Relaxed structures from a DFT study of these cases:
- HfI4 adsorbed on bare cubic TaN(100), distorted
- the reaction HfI4 → HfI3* + I* on bare cubic TaN(100), distorted

They can include metastable forms and reference structures, such as a clean host or a free molecule. Learned potentials proposed many of the starting structures, and made any amorphous part.

A slab (48 N and 48 Ta atoms), relaxed in r2SCAN+rVV10 with the first 32 atoms held:
96
Lattice="12.4087 0 0 0 12.4087 0 0 0 25" pbc="T T F"
N 0 0 6
N 3.102 0 6
N 6.204 0 6
N 9.306 0 6
Ta 1.551 1.551 6
Ta 4.653 1.551 6
Ta 7.755 1.551 6
Ta 10.858 1.551 6
N 0 3.102 6
N 3.102 3.102 6
N 6.204 3.102 6
N 9.306 3.102 6
Ta 1.551 4.653 6
Ta 4.653 4.653 6
Ta 7.755 4.653 6
Ta 10.858 4.653 6
N 0 6.204 6
N 3.102 6.204 6
N 6.204 6.204 6
N 9.306 6.204 6
Ta 1.551 7.755 6
Ta 4.653 7.755 6
Ta 7.755 7.755 6
Ta 10.858 7.755 6
N 0 9.306 6
N 3.102 9.306 6
N 6.204 9.306 6
N 9.306 9.306 6
Ta 1.551 10.858 6
Ta 4.653 10.858 6
Ta 7.755 10.858 6
Ta 10.858 10.858 6
N 4.607 1.362 8.102
N 10.846 1.38 8.145
N 1.596 1.74 8.102
N 7.768 1.722 8.146
Ta 9.449 3.104 8.114
N 1.596 4.464 8.102
N 7.764 4.483 8.144
N 4.607 4.842 8.102
N 10.851 4.826 8.145
Ta 9.166 6.205 8.115
N 4.607 7.567 8.103
N 10.847 7.585 8.146
N 1.599 7.945 8.103
N 7.765 7.926 8.147
Ta 9.447 9.306 8.114
N 1.598 10.67 8.102
N 7.763 10.687 8.145
N 4.607 11.047 8.102
N 10.849 11.028 8.145
Ta 9.165 12.407 8.115
Ta 0.149 0 8.194
Ta 2.886 0.001 8.161
Ta 6.293 0.002 8.23
Ta 3.319 3.102 8.161
Ta 6.057 3.101 8.194
Ta 12.319 3.101 8.23
Ta 0.15 6.206 8.194
Ta 2.885 6.204 8.161
Ta 6.293 6.205 8.231
Ta 3.32 9.307 8.16
Ta 6.055 9.306 8.194
Ta 12.321 9.306 8.23
Ta 7.627 1.434 10.245
Ta 4.773 1.471 10.222
Ta 1.432 1.629 10.221
Ta 10.983 1.669 10.243
Ta 10.985 4.538 10.243
Ta 1.431 4.575 10.221
Ta 4.774 4.733 10.222
Ta 7.628 4.77 10.243
Ta 7.629 7.637 10.244
Ta 4.773 7.678 10.222
Ta 1.431 7.835 10.223
Ta 10.985 7.874 10.244
Ta 10.986 10.741 10.243
Ta 1.431 10.778 10.222
Ta 4.773 10.935 10.221
Ta 7.629 10.974 10.243
N 9.297 0.001 10.347
N 9.317 3.103 10.348
N 9.297 6.204 10.349
N 9.317 9.307 10.347
N 3.067 0 10.362
N 3.137 3.103 10.362
N 3.068 6.204 10.362
N 3.138 9.307 10.363
N 12.377 0 10.543
N 6.237 3.102 10.543
N 12.376 6.205 10.543
N 6.238 9.306 10.544
N 6.178 0 10.917
N 0.026 3.101 10.916
N 6.178 6.205 10.919
N 0.026 9.306 10.922

A slab (1 Hf, 4 I, 48 N and 48 Ta atoms), relaxed in r2SCAN+rVV10 with the first 32 atoms held:
101
Lattice="12.4087 0 0 0 12.4087 0 0 0 25" pbc="T T F"
N 0 0 6
N 3.102 0 6
N 6.204 0 6
N 9.306 0 6
Ta 1.551 1.551 6
Ta 4.653 1.551 6
Ta 7.755 1.551 6
Ta 10.858 1.551 6
N 0 3.102 6
N 3.102 3.102 6
N 6.204 3.102 6
N 9.306 3.102 6
Ta 1.551 4.653 6
Ta 4.653 4.653 6
Ta 7.755 4.653 6
Ta 10.858 4.653 6
N 0 6.204 6
N 3.102 6.204 6
N 6.204 6.204 6
N 9.306 6.204 6
Ta 1.551 7.755 6
Ta 4.653 7.755 6
Ta 7.755 7.755 6
Ta 10.858 7.755 6
N 0 9.306 6
N 3.102 9.306 6
N 6.204 9.306 6
N 9.306 9.306 6
Ta 1.551 10.858 6
Ta 4.653 10.858 6
Ta 7.755 10.858 6
Ta 10.858 10.858 6
Ta 6.393 0.001 8.136
N 4.723 1.398 8.104
N 10.885 1.369 8.108
N 1.542 1.728 8.13
N 7.733 1.755 8.117
Ta 12.226 3.093 8.136
N 1.538 4.454 8.127
N 7.744 4.51 8.143
N 4.608 4.848 8.07
N 10.908 4.819 8.1
N 4.597 7.563 8.068
N 10.907 7.59 8.099
N 7.756 7.907 8.144
N 1.54 7.952 8.127
Ta 12.225 9.316 8.136
N 1.54 10.679 8.13
N 7.732 10.655 8.118
N 4.727 11.008 8.104
N 10.886 11.042 8.108
Ta 0.188 12.407 8.127
Ta 9.215 0 8.198
Ta 3.243 3.114 8.241
Ta 9.438 3.113 8.199
Ta 6.03 3.152 8.165
Ta 0.206 6.204 8.16
Ta 6.313 6.214 8.155
Ta 9.233 6.205 8.223
Ta 3.243 9.296 8.24
Ta 6.034 9.252 8.168
Ta 9.44 9.299 8.201
Ta 3.027 12.407 8.211
Ta 2.909 6.202 8.298
Ta 1.683 1.43 10.245
Ta 4.544 1.429 10.229
Ta 7.865 1.467 10.22
Ta 10.752 1.505 10.208
Ta 10.731 4.714 10.219
Ta 10.733 7.697 10.219
Ta 7.867 10.941 10.221
Ta 10.754 10.904 10.208
Ta 1.683 10.977 10.246
Ta 4.544 10.979 10.229
N 6.274 3.015 10.312
N 12.363 3.071 10.268
Ta 4.715 4.468 10.258
Ta 7.914 4.765 10.258
Ta 7.915 7.648 10.258
Ta 4.724 7.934 10.258
N 12.365 9.339 10.269
N 6.277 9.395 10.314
N 0.012 0 10.412
N 6.233 0 10.436
Ta 1.529 4.703 10.368
N 3.282 6.203 10.449
N 6.252 6.203 10.353
N 12.319 6.206 10.365
Ta 1.533 7.706 10.369
N 3.055 3.052 10.474
N 3.06 9.354 10.473
N 9.281 3.093 10.57
N 9.283 9.318 10.574
N 9.338 0.001 10.814
N 3.108 -0.001 10.992
N 9.336 6.205 10.963
Hf 3.045 6.203 12.502
I 5.03 4.221 13.156
I 1.071 4.266 13.179
I 1.078 8.146 13.179
I 5.04 8.174 13.155

A slab (1 Hf, 4 I, 48 N and 48 Ta atoms), relaxed in r2SCAN+rVV10 with the first 32 atoms held:
101
Lattice="12.4087 0 0 0 12.4087 0 0 0 25" pbc="T T F"
N 0 0 6
N 3.102 0 6
N 6.204 0 6
N 9.306 0 6
Ta 1.551 1.551 6
Ta 4.653 1.551 6
Ta 7.755 1.551 6
Ta 10.858 1.551 6
N 0 3.102 6
N 3.102 3.102 6
N 6.204 3.102 6
N 9.306 3.102 6
Ta 1.551 4.653 6
Ta 4.653 4.653 6
Ta 7.755 4.653 6
Ta 10.858 4.653 6
N 0 6.204 6
N 3.102 6.204 6
N 6.204 6.204 6
N 9.306 6.204 6
Ta 1.551 7.755 6
Ta 4.653 7.755 6
Ta 7.755 7.755 6
Ta 10.858 7.755 6
N 0 9.306 6
N 3.102 9.306 6
N 6.204 9.306 6
N 9.306 9.306 6
Ta 1.551 10.858 6
Ta 4.653 10.858 6
Ta 7.755 10.858 6
Ta 10.858 10.858 6
N 4.612 1.368 8.102
N 10.853 1.386 8.143
N 1.599 1.737 8.096
N 7.771 1.719 8.137
Ta 3.328 3.105 8.147
Ta 9.452 3.114 8.105
N 1.599 4.466 8.097
N 7.756 4.492 8.134
N 4.617 4.846 8.1
N 10.861 4.828 8.142
Ta 9.158 6.199 8.144
N 4.621 7.559 8.098
N 10.857 7.588 8.139
N 1.596 7.946 8.096
N 7.76 7.911 8.132
Ta 3.328 9.298 8.147
Ta 9.452 9.306 8.104
N 1.602 10.673 8.098
N 7.765 10.683 8.141
N 4.61 11.037 8.102
N 10.858 11.028 8.147
Ta 9.175 12.402 8.109
Ta 0.154 0.001 8.198
Ta 2.896 0.001 8.16
Ta 6.055 3.12 8.215
Ta 12.327 3.104 8.226
Ta 0.155 6.206 8.2
Ta 2.899 6.207 8.171
Ta 6.056 9.285 8.217
Ta 12.327 9.311 8.227
Ta 6.295 12.405 8.232
Ta 6.286 6.2 8.276
Ta 4.786 1.438 10.226
Ta 7.63 1.42 10.243
Ta 1.432 1.615 10.215
Ta 10.989 1.663 10.237
Ta 10.995 4.544 10.239
Ta 1.428 4.589 10.221
Ta 1.426 7.822 10.22
Ta 10.995 7.866 10.238
Ta 10.987 10.746 10.239
Ta 1.431 10.792 10.218
Ta 4.786 10.966 10.227
Ta 7.632 10.987 10.245
N 3.117 3.079 10.284
N 9.328 3.085 10.295
Ta 4.744 4.688 10.306
Ta 7.701 4.726 10.308
N 3.046 6.204 10.341
N 9.356 6.204 10.333
Ta 4.743 7.72 10.305
Ta 7.697 7.682 10.306
N 3.117 9.329 10.285
N 9.327 9.324 10.296
N 3.065 0 10.377
N 9.308 -0.001 10.354
N 6.244 3.061 10.486
N 6.245 9.345 10.489
N 12.372 0.001 10.556
N 12.379 6.205 10.559
N 0.038 3.096 10.901
N 0.036 9.314 10.903
N 6.214 6.204 11.049
N 6.2 12.407 10.966
Hf 6.21 6.202 13.001
I 4.212 4.214 13.231
I 4.214 8.192 13.232
I 8.214 4.233 13.256
I 8.214 8.171 13.255

A slab (1 Hf, 4 I, 48 N and 48 Ta atoms), relaxed in r2SCAN+rVV10 with the first 32 atoms held:
101
Lattice="12.4087 0 0 0 12.4087 0 0 0 25" pbc="T T F"
N 0 0 6
N 3.102 0 6
N 6.204 0 6
N 9.306 0 6
Ta 1.551 1.551 6
Ta 4.653 1.551 6
Ta 7.755 1.551 6
Ta 10.858 1.551 6
N 0 3.102 6
N 3.102 3.102 6
N 6.204 3.102 6
N 9.306 3.102 6
Ta 1.551 4.653 6
Ta 4.653 4.653 6
Ta 7.755 4.653 6
Ta 10.858 4.653 6
N 0 6.204 6
N 3.102 6.204 6
N 6.204 6.204 6
N 9.306 6.204 6
Ta 1.551 7.755 6
Ta 4.653 7.755 6
Ta 7.755 7.755 6
Ta 10.858 7.755 6
N 0 9.306 6
N 3.102 9.306 6
N 6.204 9.306 6
N 9.306 9.306 6
Ta 1.551 10.858 6
Ta 4.653 10.858 6
Ta 7.755 10.858 6
Ta 10.858 10.858 6
Ta 9.173 0 8.109
N 4.611 1.37 8.103
N 10.854 1.383 8.145
N 1.6 1.735 8.098
N 7.769 1.723 8.139
Ta 3.328 3.108 8.147
Ta 9.453 3.11 8.105
N 1.597 4.465 8.097
N 7.759 4.496 8.134
N 4.619 4.847 8.099
N 10.86 4.825 8.142
Ta 9.158 6.205 8.145
N 4.619 7.561 8.099
N 10.861 7.583 8.142
N 1.597 7.944 8.097
N 7.757 7.912 8.133
Ta 3.327 9.301 8.147
Ta 9.453 9.296 8.105
N 1.599 10.672 8.098
N 7.77 10.686 8.139
N 4.611 11.039 8.102
N 10.854 11.024 8.145
Ta 0.153 -0.001 8.198
Ta 2.895 -0.001 8.16
Ta 6.295 0 8.231
Ta 6.056 3.122 8.216
Ta 12.327 3.101 8.225
Ta 0.154 6.204 8.201
Ta 2.899 6.204 8.171
Ta 6.056 9.287 8.215
Ta 12.326 9.307 8.226
Ta 6.286 6.204 8.277
Ta 4.786 1.44 10.226
Ta 7.631 1.421 10.244
Ta 1.431 1.617 10.217
Ta 10.988 1.663 10.239
Ta 10.996 4.544 10.239
Ta 1.427 4.587 10.221
Ta 1.428 7.819 10.221
Ta 10.995 7.863 10.239
Ta 10.988 10.745 10.238
Ta 1.431 10.792 10.217
Ta 4.786 10.968 10.226
Ta 7.631 10.987 10.244
N 3.117 3.078 10.284
N 9.327 3.085 10.295
Ta 4.744 4.687 10.305
Ta 7.699 4.726 10.308
N 3.046 6.204 10.341
N 9.356 6.204 10.334
Ta 4.744 7.721 10.304
Ta 7.699 7.682 10.308
N 3.117 9.33 10.285
N 9.327 9.323 10.295
N 3.064 0 10.377
N 9.307 -0.001 10.354
N 6.245 3.062 10.487
N 6.244 9.346 10.487
N 12.371 -0.001 10.555
N 12.38 6.204 10.562
N 0.036 3.096 10.904
N 0.037 9.312 10.901
N 6.2 0 10.964
N 6.214 6.205 11.051
Hf 6.21 6.206 13.002
I 4.214 4.217 13.231
I 4.211 8.194 13.231
I 8.213 4.236 13.256
I 8.215 8.174 13.257

A slab (1 Hf, 4 I, 48 N and 48 Ta atoms), relaxed in r2SCAN+rVV10 with the first 32 atoms held:
101
Lattice="12.4087 0 0 0 12.4087 0 0 0 25" pbc="T T F"
N 0 0 6
N 3.102 0 6
N 6.204 0 6
N 9.306 0 6
Ta 1.551 1.551 6
Ta 4.653 1.551 6
Ta 7.755 1.551 6
Ta 10.858 1.551 6
N 0 3.102 6
N 3.102 3.102 6
N 6.204 3.102 6
N 9.306 3.102 6
Ta 1.551 4.653 6
Ta 4.653 4.653 6
Ta 7.755 4.653 6
Ta 10.858 4.653 6
N 0 6.204 6
N 3.102 6.204 6
N 6.204 6.204 6
N 9.306 6.204 6
Ta 1.551 7.755 6
Ta 4.653 7.755 6
Ta 7.755 7.755 6
Ta 10.858 7.755 6
N 0 9.306 6
N 3.102 9.306 6
N 6.204 9.306 6
N 9.306 9.306 6
Ta 1.551 10.858 6
Ta 4.653 10.858 6
Ta 7.755 10.858 6
Ta 10.858 10.858 6
N 10.879 1.402 8.028
Ta 9.16 0.041 8.128
N 4.653 1.356 8.103
N 7.741 1.736 8.112
N 1.53 1.764 8.077
Ta 9.462 3.098 8.144
N 1.56 4.459 8.106
N 7.749 4.486 8.121
N 4.6 4.819 8.118
N 10.827 4.841 8.124
Ta 2.902 6.202 8.131
Ta 9.136 6.207 8.121
N 4.602 7.582 8.103
N 10.85 7.583 8.137
N 7.764 7.94 8.149
N 1.571 7.954 8.124
Ta 3.302 9.321 8.138
Ta 9.475 9.315 8.126
N 1.583 10.684 8.134
N 7.783 10.695 8.133
N 10.852 11.044 8.117
N 4.636 11.06 8.118
Ta 0.147 0.029 8.232
Ta 2.911 0.034 8.159
Ta 3.279 3.075 8.155
Ta 6.061 3.096 8.227
Ta 0.124 6.2 8.248
Ta 6.282 6.212 8.217
Ta 6.074 9.315 8.205
Ta 6.34 0.013 8.269
Ta 12.241 3.114 8.274
Ta 12.282 9.327 8.272
Ta 4.728 1.589 10.203
Ta 1.502 4.716 10.201
Ta 4.766 4.756 10.233
Ta 7.639 4.787 10.228
Ta 1.481 7.736 10.218
Ta 4.761 7.714 10.219
Ta 7.627 7.685 10.247
Ta 10.938 7.826 10.225
Ta 1.467 10.836 10.216
Ta 4.727 10.861 10.208
Ta 7.652 10.96 10.223
Ta 1.502 1.502 10.271
Ta 7.666 1.496 10.301
Ta 10.889 1.618 10.313
N 9.237 3.155 10.304
Ta 10.94 4.576 10.305
Ta 10.948 10.754 10.3
N 9.304 12.384 10.303
N 3.14 3.145 10.363
N 3.087 6.23 10.435
N 9.289 6.238 10.362
N 3.135 9.304 10.381
N 9.286 9.295 10.35
N 3.096 12.378 10.394
N 0.116 3.115 10.495
N 6.211 3.149 10.549
N 12.367 12.382 10.456
N 12.375 6.224 10.594
N 6.234 9.323 10.598
N 6.113 0.004 10.676
N 0.083 9.263 10.683
N 6.183 6.234 10.9
Hf 10.922 1.586 13.074
I 1.408 1.475 13.274
I 8.034 1.54 13.283
I 10.864 4.444 13.318
I 10.825 11.076 13.285

A slab (1 Hf, 4 I, 48 N and 48 Ta atoms), relaxed in r2SCAN+rVV10 with the first 32 atoms held:
101
Lattice="12.4087 0 0 0 12.4087 0 0 0 25" pbc="T T F"
N 0 0 6
N 3.102 0 6
N 6.204 0 6
N 9.306 0 6
Ta 1.551 1.551 6
Ta 4.653 1.551 6
Ta 7.755 1.551 6
Ta 10.858 1.551 6
N 0 3.102 6
N 3.102 3.102 6
N 6.204 3.102 6
N 9.306 3.102 6
Ta 1.551 4.653 6
Ta 4.653 4.653 6
Ta 7.755 4.653 6
Ta 10.858 4.653 6
N 0 6.204 6
N 3.102 6.204 6
N 6.204 6.204 6
N 9.306 6.204 6
Ta 1.551 7.755 6
Ta 4.653 7.755 6
Ta 7.755 7.755 6
Ta 10.858 7.755 6
N 0 9.306 6
N 3.102 9.306 6
N 6.204 9.306 6
N 9.306 9.306 6
Ta 1.551 10.858 6
Ta 4.653 10.858 6
Ta 7.755 10.858 6
Ta 10.858 10.858 6
Ta 9.187 0.05 8.115
N 4.609 1.367 8.106
N 10.899 1.371 8.149
N 1.601 1.716 8.104
N 7.733 1.73 8.148
Ta 9.441 3.049 8.111
Ta 3.338 3.105 8.146
N 1.609 4.456 8.101
N 7.778 4.524 8.135
N 4.614 4.848 8.099
N 10.827 4.791 8.139
Ta 2.897 6.215 8.144
Ta 9.166 6.257 8.127
N 4.606 7.607 8.071
N 10.893 7.558 8.139
N 1.555 7.944 8.099
Ta 9.437 9.243 8.114
Ta 3.304 9.316 8.15
N 1.548 10.641 8.097
N 7.803 10.717 8.124
N 4.61 11.047 8.111
N 10.835 10.997 8.134
Ta 6.287 0.015 8.233
Ta 6.05 3.131 8.211
Ta 12.335 3.094 8.235
Ta 0.165 6.187 8.221
N 7.716 7.917 8.153
Ta 6.054 9.309 8.191
Ta 0.159 12.386 8.22
Ta 2.895 12.378 8.158
Ta 6.241 6.238 8.306
Ta 12.303 9.274 8.289
Ta 7.638 1.432 10.249
Ta 4.78 1.457 10.232
Ta 1.426 1.618 10.227
Ta 10.977 1.658 10.243
Ta 10.981 4.536 10.24
Ta 1.426 4.579 10.222
Ta 10.967 7.856 10.236
Ta 10.96 10.77 10.224
Ta 1.476 10.869 10.209
Ta 4.782 10.967 10.226
Ta 7.631 10.982 10.228
N 3.109 3.08 10.279
N 9.314 3.102 10.34
Ta 4.747 4.73 10.342
Ta 7.636 4.772 10.266
N 3.07 6.16 10.289
N 9.321 6.18 10.328
Ta 1.502 7.737 10.328
N 3.162 9.324 10.283
N 9.31 9.319 10.309
N 3.069 0.022 10.402
N 9.317 0.001 10.364
Ta 4.78 7.706 10.407
Ta 7.653 7.651 10.379
N 6.27 3.078 10.499
N 12.347 6.184 10.539
N 6.231 9.357 10.468
N 12.367 12.406 10.582
N 0.061 9.33 10.695
N 6.203 0.007 10.944
N 0.024 3.093 10.911
N 6.319 6.05 11.256
Hf 5.429 6.796 13.023
I 2.183 7.596 13.104
I 4.347 4.168 13.224
I 8.096 7.947 13.23
I 5.116 7.615 15.671

A slab (1 Hf, 4 I, 48 N and 48 Ta atoms), relaxed in r2SCAN+rVV10 with the first 32 atoms held:
101
Lattice="12.4087 0 0 0 12.4087 0 0 0 25" pbc="T T F"
N 0 0 6
N 3.102 0 6
N 6.204 0 6
N 9.306 0 6
Ta 1.551 1.551 6
Ta 4.653 1.551 6
Ta 7.755 1.551 6
Ta 10.858 1.551 6
N 0 3.102 6
N 3.102 3.102 6
N 6.204 3.102 6
N 9.306 3.102 6
Ta 1.551 4.653 6
Ta 4.653 4.653 6
Ta 7.755 4.653 6
Ta 10.858 4.653 6
N 0 6.204 6
N 3.102 6.204 6
N 6.204 6.204 6
N 9.306 6.204 6
Ta 1.551 7.755 6
Ta 4.653 7.755 6
Ta 7.755 7.755 6
Ta 10.858 7.755 6
N 0 9.306 6
N 3.102 9.306 6
N 6.204 9.306 6
N 9.306 9.306 6
Ta 1.551 10.858 6
Ta 4.653 10.858 6
Ta 7.755 10.858 6
Ta 10.858 10.858 6
Ta 9.121 0.002 8.147
N 4.64 1.368 8.12
N 10.838 1.371 8.132
N 1.6 1.72 8.102
N 7.788 1.726 8.094
Ta 9.475 3.102 8.149
N 1.601 4.482 8.104
N 7.788 4.473 8.094
N 4.636 4.83 8.12
N 10.839 4.833 8.132
Ta 2.915 6.206 8.146
Ta 9.122 6.198 8.148
N 4.639 7.566 8.128
N 10.835 7.573 8.131
N 1.581 7.925 8.1
N 7.783 7.912 8.098
Ta 3.274 9.303 8.136
Ta 9.467 9.305 8.15
N 1.582 10.687 8.102
N 7.784 10.694 8.099
N 4.637 11.041 8.129
N 10.835 11.038 8.13
Ta 2.917 12.405 8.146
Ta 0.129 0.003 8.19
Ta 6.343 0.021 8.225
Ta 3.309 3.098 8.184
Ta 12.334 3.102 8.218
Ta 0.129 6.2 8.19
Ta 6.342 6.174 8.224
Ta 6.114 9.304 8.22
Ta 12.318 9.307 8.215
Ta 6.133 3.099 8.267
Ta 1.421 1.631 10.224
Ta 10.99 1.654 10.244
Ta 10.989 4.545 10.245
Ta 1.42 4.569 10.225
Ta 1.438 7.837 10.215
Ta 4.778 7.87 10.243
Ta 7.645 7.856 10.223
Ta 10.985 7.854 10.239
Ta 4.78 10.739 10.243
Ta 1.437 10.772 10.216
Ta 7.647 10.75 10.223
Ta 10.983 10.752 10.239
Ta 4.699 1.593 10.302
Ta 7.684 1.561 10.304
Ta 4.701 4.608 10.303
Ta 7.686 4.635 10.305
N 3.075 6.216 10.264
N 9.312 6.22 10.253
N 3.074 12.392 10.264
N 9.313 12.387 10.253
N 3.071 3.101 10.402
N 9.349 3.098 10.38
N 3.117 9.305 10.434
N 9.334 9.302 10.443
N 6.175 6.247 10.493
N 12.384 6.207 10.544
N 6.174 12.36 10.494
N 12.383 12.4 10.543
N 0.009 3.1 10.949
N 0.014 9.304 10.918
N 6.185 3.098 11.033
N 6.212 9.304 10.952
Hf 6.212 3.101 12.979
I 8.205 1.108 13.22
I 8.206 5.091 13.219
I 4.209 1.125 13.252
I 4.209 5.076 13.251
